Relaxed structures: Fm-3m TmN(100) on Fd-3m Si(111)

8 cells of TmN(100) on 7 of Si(111), with [01-1] along [1-21]; the film is strained by −0.5% and −1.5% in the plane and +0.6% along its normal. The learned potential PET-MAD placed the film on the substrate, for up to three pairs of terminations. DFT then relaxed up to 6 Å on each side of the interface, with the rest of the substrate held and the rest of the film rigid, and the same atoms of each slab alone.

The interface (7 H, 80 N, 112 Si and 80 Tm atoms), relaxed in r2SCAN+rVV10:
279
Lattice="0 6.6516 0 -13.441 -3.3258 0 0 0 64" pbc="T T F"
H -13.43 -3.32 7.774
H -11.509 0.006 7.774
H -7.669 0.006 7.774
H -3.829 0.006 7.774
H -9.589 3.332 7.774
H -5.749 3.332 7.774
H -1.909 3.332 7.774
Si -13.432 -3.322 9.268
Si -11.512 0.004 9.268
Si -7.672 0.004 9.268
Si -3.832 0.004 9.268
Si -9.592 3.33 9.268
Si -5.752 3.33 9.268
Si -1.911 3.33 9.268
Si -11.513 -2.215 10.024
Si -13.433 1.111 10.024
Si -9.593 1.111 10.024
Si -5.753 1.111 10.024
Si -1.913 1.111 10.024
Si -7.673 4.437 10.024
Si -3.833 4.437 10.024
Si -11.512 -2.214 12.373
Si -13.432 1.112 12.373
Si -9.591 1.112 12.373
Si -5.751 1.112 12.373
Si -1.911 1.112 12.373
Si -7.671 4.438 12.373
Si -3.831 4.438 12.373
Si -13.431 -1.106 13.153
Si -9.591 -1.106 13.153
Si -5.751 -1.106 13.153
Si -11.511 2.22 13.153
Si -7.671 2.22 13.153
Si -3.831 2.22 13.153
Si -1.911 5.546 13.153
Si -9.601 -1.109 15.499
Si -5.76 -1.109 15.499
Si -11.521 2.217 15.499
Si -7.681 2.217 15.499
Si -3.84 2.217 15.499
Si 0 2.217 15.499
Si -1.92 5.543 15.499
Si -11.521 0 16.283
Si -7.681 0 16.283
Si -3.84 0 16.283
Si 0 0 16.283
Si -9.601 3.326 16.283
Si -5.76 3.326 16.283
Si -1.92 3.326 16.283
Si -11.521 0 18.635
Si -7.681 0 18.635
Si -3.84 0 18.635
Si 0 0 18.635
Si -9.601 3.326 18.635
Si -5.76 3.326 18.635
Si -1.92 3.326 18.635
Si -11.521 -2.217 19.419
Si -9.601 1.109 19.419
Si -5.76 1.109 19.419
Si -1.92 1.109 19.419
Si -7.681 4.434 19.419
Si -3.84 4.434 19.419
Si 0 4.434 19.419
Si -11.521 -2.217 21.771
Si -9.601 1.109 21.771
Si -5.76 1.109 21.771
Si -1.92 1.109 21.771
Si -7.681 4.434 21.771
Si -3.84 4.434 21.771
Si 0 4.434 21.771
Si -9.601 -1.109 22.555
Si -5.76 -1.109 22.555
Si -11.521 2.217 22.555
Si -7.681 2.217 22.555
Si -3.84 2.217 22.555
Si 0 2.217 22.555
Si -1.92 5.543 22.555
Si -9.601 -1.109 24.906
Si -5.76 -1.109 24.906
Si -11.521 2.217 24.906
Si -7.681 2.217 24.906
Si -3.84 2.217 24.906
Si 0 2.217 24.906
Si -1.92 5.543 24.906
Si -11.521 0 25.69
Si -7.681 0 25.69
Si -3.84 0 25.69
Si 0 0 25.69
Si -9.601 3.326 25.69
Si -5.76 3.326 25.69
Si -1.92 3.326 25.69
Si -3.895 0.021 28.041
Si -9.553 3.348 28.041
Si -0.004 6.644 27.988
Si -11.53 -0.014 28.056
Si -7.701 -0.007 28.082
Si -5.747 3.318 28.082
Si -1.918 3.312 28.056
Si -11.518 -2.269 28.759
Si -9.632 1.145 28.816
Si -1.931 1.058 28.759
Si -3.817 4.471 28.816
Si -0.003 4.461 28.798
Si -5.822 1.109 28.929
Si -7.626 4.436 28.928
Si -11.536 -2.195 31.071
Si -1.919 1.131 31.07
Si -0.007 4.492 31.147
Si -9.718 1.17 31.165
Si -3.737 4.497 31.164
Si -5.844 1.206 31.328
Si -7.611 4.532 31.327
Si -9.646 -1.063 31.818
Si -3.808 2.263 31.817
Si -0.007 2.254 31.783
Si -5.52 -1.02 32.19
Si -11.623 2.298 32.154
Si -7.936 2.306 32.19
Si -1.833 5.624 32.153
N -5.136 -0.992 33.967
N -11.726 2.333 33.958
N -8.322 2.334 33.967
N -1.732 5.659 33.958
Tm -10.05 0.576 34.231
Tm -0.01 0.795 34.247
Tm -3.407 3.902 34.23
Tm -0.009 3.903 34.214
Tm -3.388 0.799 34.255
Tm -10.073 4.124 34.255
Tm -6.722 0.681 34.413
Tm -6.737 4.007 34.413
N -11.73 -0.979 34.489
N -8.317 -0.958 34.524
N -1.728 2.348 34.489
N -5.14 2.366 34.524
N -3.378 0.646 36.626
N -10.084 0.73 36.639
N -0.009 0.657 36.609
N -10.081 3.973 36.627
N -0.009 4.045 36.614
N -3.376 4.056 36.639
Tm -11.772 -0.971 36.695
Tm -8.421 -0.977 36.725
N -6.728 0.69 36.69
Tm -11.769 2.344 36.702
Tm -5.038 2.349 36.725
Tm -1.687 2.354 36.696
N -6.731 4.016 36.688
Tm -1.69 5.67 36.702
Tm -5.033 -0.98 36.776
Tm -8.426 2.345 36.776
N -11.77 -0.976 39.085
N -8.41 -0.976 39.085
N -5.049 -0.976 39.085
Tm -10.09 0.687 39.085
Tm -6.729 0.687 39.085
Tm -3.369 0.687 39.085
Tm -0.009 0.687 39.085
N -11.77 2.35 39.085
N -8.41 2.35 39.085
N -5.049 2.35 39.085
N -1.689 2.35 39.085
Tm -10.09 4.013 39.085
Tm -6.729 4.013 39.085
Tm -3.369 4.013 39.085
Tm -0.009 4.013 39.085
N -1.689 5.676 39.085
Tm -11.77 -0.976 41.487
Tm -8.41 -0.976 41.487
Tm -5.049 -0.976 41.487
N -10.09 0.687 41.487
N -6.729 0.687 41.487
N -3.369 0.687 41.487
N -0.009 0.687 41.487
Tm -11.77 2.35 41.487
Tm -8.41 2.35 41.487
Tm -5.049 2.35 41.487
Tm -1.689 2.35 41.487
N -10.09 4.013 41.487
N -6.729 4.013 41.487
N -3.369 4.013 41.487
N -0.009 4.013 41.487
Tm -1.689 5.676 41.487
N -11.77 -0.976 43.889
N -8.41 -0.976 43.889
N -5.049 -0.976 43.889
Tm -10.09 0.687 43.889
Tm -6.729 0.687 43.889
Tm -3.369 0.687 43.889
Tm -0.009 0.687 43.889
N -11.77 2.35 43.889
N -8.41 2.35 43.889
N -5.049 2.35 43.889
N -1.689 2.35 43.889
Tm -10.09 4.013 43.889
Tm -6.729 4.013 43.889
Tm -3.369 4.013 43.889
Tm -0.009 4.013 43.889
N -1.689 5.676 43.889
Tm -11.77 -0.976 46.291
Tm -8.41 -0.976 46.291
Tm -5.049 -0.976 46.291
N -10.09 0.687 46.291
N -6.729 0.687 46.291
N -3.369 0.687 46.291
N -0.009 0.687 46.291
Tm -11.77 2.35 46.291
Tm -8.41 2.35 46.291
Tm -5.049 2.35 46.291
Tm -1.689 2.35 46.291
N -10.09 4.013 46.291
N -6.729 4.013 46.291
N -3.369 4.013 46.291
N -0.009 4.013 46.291
Tm -1.689 5.676 46.291
N -11.77 -0.976 48.694
N -8.41 -0.976 48.694
N -5.049 -0.976 48.694
Tm -10.09 0.687 48.694
Tm -6.729 0.687 48.694
Tm -3.369 0.687 48.694
Tm -0.009 0.687 48.694
N -11.77 2.35 48.694
N -8.41 2.35 48.694
N -5.049 2.35 48.694
N -1.689 2.35 48.694
Tm -10.09 4.013 48.694
Tm -6.729 4.013 48.694
Tm -3.369 4.013 48.694
Tm -0.009 4.013 48.694
N -1.689 5.676 48.694
Tm -11.77 -0.976 51.096
Tm -8.41 -0.976 51.096
Tm -5.049 -0.976 51.096
N -10.09 0.687 51.096
N -6.729 0.687 51.096
N -3.369 0.687 51.096
N -0.009 0.687 51.096
Tm -11.77 2.35 51.096
Tm -8.41 2.35 51.096
Tm -5.049 2.35 51.096
Tm -1.689 2.35 51.096
N -10.09 4.013 51.096
N -6.729 4.013 51.096
N -3.369 4.013 51.096
N -0.009 4.013 51.096
Tm -1.689 5.676 51.096
N -11.772 -0.975 53.613
N -8.412 -0.975 53.613
N -5.052 -0.975 53.613
Tm -10.089 0.686 53.596
Tm -6.729 0.686 53.596
Tm -3.368 0.686 53.596
Tm -0.008 0.686 53.596
N -11.772 2.351 53.613
N -8.412 2.351 53.613
N -5.052 2.351 53.613
N -1.692 2.351 53.613
Tm -10.089 4.012 53.596
Tm -6.729 4.012 53.596
Tm -3.368 4.012 53.596
Tm -0.008 4.012 53.596
N -1.692 5.677 53.613
Tm -11.77 -0.978 56.034
Tm -8.41 -0.978 56.034
Tm -5.05 -0.978 56.034
N -10.092 0.685 55.974
N -6.732 0.685 55.974
N -3.372 0.685 55.974
N -0.011 0.685 55.974
Tm -11.77 2.348 56.034
Tm -8.41 2.348 56.034
Tm -5.05 2.348 56.034
Tm -1.689 2.348 56.034
N -10.092 4.011 55.974
N -6.732 4.011 55.974
N -3.372 4.011 55.974
N -0.011 4.011 55.974
Tm -1.689 5.674 56.034

The strained slab of Fm-3m TmN(100) alone (80 N and 80 Tm atoms), relaxed in r2SCAN+rVV10:
160
Lattice="0 6.6516 0 -13.441 -3.3258 0 0 0 35.84" pbc="T T F"
N -11.772 -0.971 7.211
N -8.412 -0.971 7.211
N -5.052 -0.971 7.211
Tm -10.092 0.693 7.173
Tm -6.731 0.692 7.173
Tm -3.371 0.692 7.173
Tm -0.011 0.692 7.173
N -11.772 2.355 7.211
N -8.412 2.355 7.211
N -5.052 2.355 7.211
N -1.692 2.355 7.211
Tm -10.091 4.018 7.173
Tm -6.731 4.018 7.173
Tm -3.371 4.018 7.173
Tm -0.011 4.018 7.173
N -1.692 5.681 7.211
Tm -11.772 -0.971 9.514
Tm -8.411 -0.971 9.514
Tm -5.051 -0.971 9.514
N -10.092 0.693 9.498
N -6.732 0.693 9.498
N -3.371 0.693 9.498
N -0.011 0.693 9.498
Tm -11.772 2.355 9.514
Tm -8.411 2.355 9.514
Tm -5.051 2.355 9.514
Tm -1.691 2.355 9.514
N -10.092 4.018 9.498
N -6.732 4.018 9.498
N -3.371 4.018 9.498
N -0.011 4.018 9.498
Tm -1.691 5.681 9.514
N -11.772 -0.97 11.915
N -8.412 -0.97 11.915
N -5.051 -0.97 11.915
Tm -10.092 0.693 11.915
Tm -6.731 0.693 11.915
Tm -3.371 0.693 11.915
Tm -0.011 0.693 11.915
N -11.772 2.355 11.915
N -8.412 2.355 11.915
N -5.051 2.355 11.915
N -1.691 2.356 11.915
Tm -10.092 4.018 11.915
Tm -6.731 4.018 11.915
Tm -3.371 4.018 11.915
Tm -0.011 4.018 11.915
N -1.691 5.681 11.915
Tm -11.772 -0.97 14.317
Tm -8.412 -0.97 14.317
Tm -5.051 -0.97 14.317
N -10.092 0.693 14.317
N -6.731 0.693 14.317
N -3.371 0.693 14.317
N -0.011 0.693 14.317
Tm -11.772 2.355 14.317
Tm -8.412 2.355 14.317
Tm -5.051 2.355 14.317
Tm -1.691 2.356 14.317
N -10.092 4.018 14.317
N -6.731 4.018 14.317
N -3.371 4.018 14.317
N -0.011 4.018 14.317
Tm -1.691 5.681 14.317
N -11.772 -0.97 16.719
N -8.412 -0.97 16.719
N -5.051 -0.97 16.719
Tm -10.092 0.693 16.719
Tm -6.731 0.693 16.719
Tm -3.371 0.693 16.719
Tm -0.011 0.693 16.719
N -11.772 2.355 16.719
N -8.412 2.355 16.719
N -5.051 2.355 16.719
N -1.691 2.356 16.719
Tm -10.092 4.018 16.719
Tm -6.731 4.018 16.719
Tm -3.371 4.018 16.719
Tm -0.011 4.018 16.719
N -1.691 5.681 16.719
Tm -11.772 -0.97 19.121
Tm -8.412 -0.97 19.121
Tm -5.051 -0.97 19.121
N -10.092 0.693 19.121
N -6.731 0.693 19.121
N -3.371 0.693 19.121
N -0.011 0.693 19.121
Tm -11.772 2.355 19.121
Tm -8.412 2.355 19.121
Tm -5.051 2.355 19.121
Tm -1.691 2.356 19.121
N -10.092 4.018 19.121
N -6.731 4.018 19.121
N -3.371 4.018 19.121
N -0.011 4.018 19.121
Tm -1.691 5.681 19.121
N -11.772 -0.97 21.523
N -8.412 -0.97 21.523
N -5.051 -0.97 21.523
Tm -10.092 0.693 21.523
Tm -6.731 0.693 21.523
Tm -3.371 0.693 21.523
Tm -0.011 0.693 21.523
N -11.772 2.355 21.523
N -8.412 2.355 21.523
N -5.051 2.355 21.523
N -1.691 2.356 21.523
Tm -10.092 4.018 21.523
Tm -6.731 4.018 21.523
Tm -3.371 4.018 21.523
Tm -0.011 4.018 21.523
N -1.691 5.681 21.523
Tm -11.772 -0.97 23.925
Tm -8.412 -0.97 23.925
Tm -5.051 -0.97 23.925
N -10.092 0.693 23.925
N -6.731 0.693 23.925
N -3.371 0.693 23.925
N -0.011 0.693 23.925
Tm -11.772 2.355 23.925
Tm -8.412 2.355 23.925
Tm -5.051 2.355 23.925
Tm -1.691 2.356 23.925
N -10.092 4.018 23.925
N -6.731 4.018 23.925
N -3.371 4.018 23.925
N -0.011 4.018 23.925
Tm -1.691 5.681 23.925
N -11.774 -0.969 26.443
N -8.414 -0.969 26.443
N -5.054 -0.969 26.443
Tm -10.091 0.692 26.426
Tm -6.731 0.692 26.426
Tm -3.37 0.692 26.426
Tm -0.01 0.692 26.426
N -11.774 2.356 26.443
N -8.414 2.356 26.443
N -5.054 2.356 26.443
N -1.694 2.356 26.443
Tm -10.091 4.018 26.426
Tm -6.731 4.018 26.426
Tm -3.37 4.018 26.426
Tm -0.01 4.018 26.426
N -1.694 5.682 26.443
N -10.094 0.691 28.804
N -6.734 0.691 28.804
N -3.374 0.691 28.804
N -0.013 0.691 28.804
N -10.094 4.017 28.804
N -6.734 4.017 28.804
N -3.374 4.017 28.804
N -0.013 4.017 28.804
Tm -11.772 -0.972 28.864
Tm -8.412 -0.972 28.864
Tm -5.051 -0.972 28.864
Tm -11.772 2.354 28.864
Tm -8.412 2.354 28.864
Tm -5.051 2.354 28.864
Tm -1.691 2.354 28.864
Tm -1.691 5.679 28.864
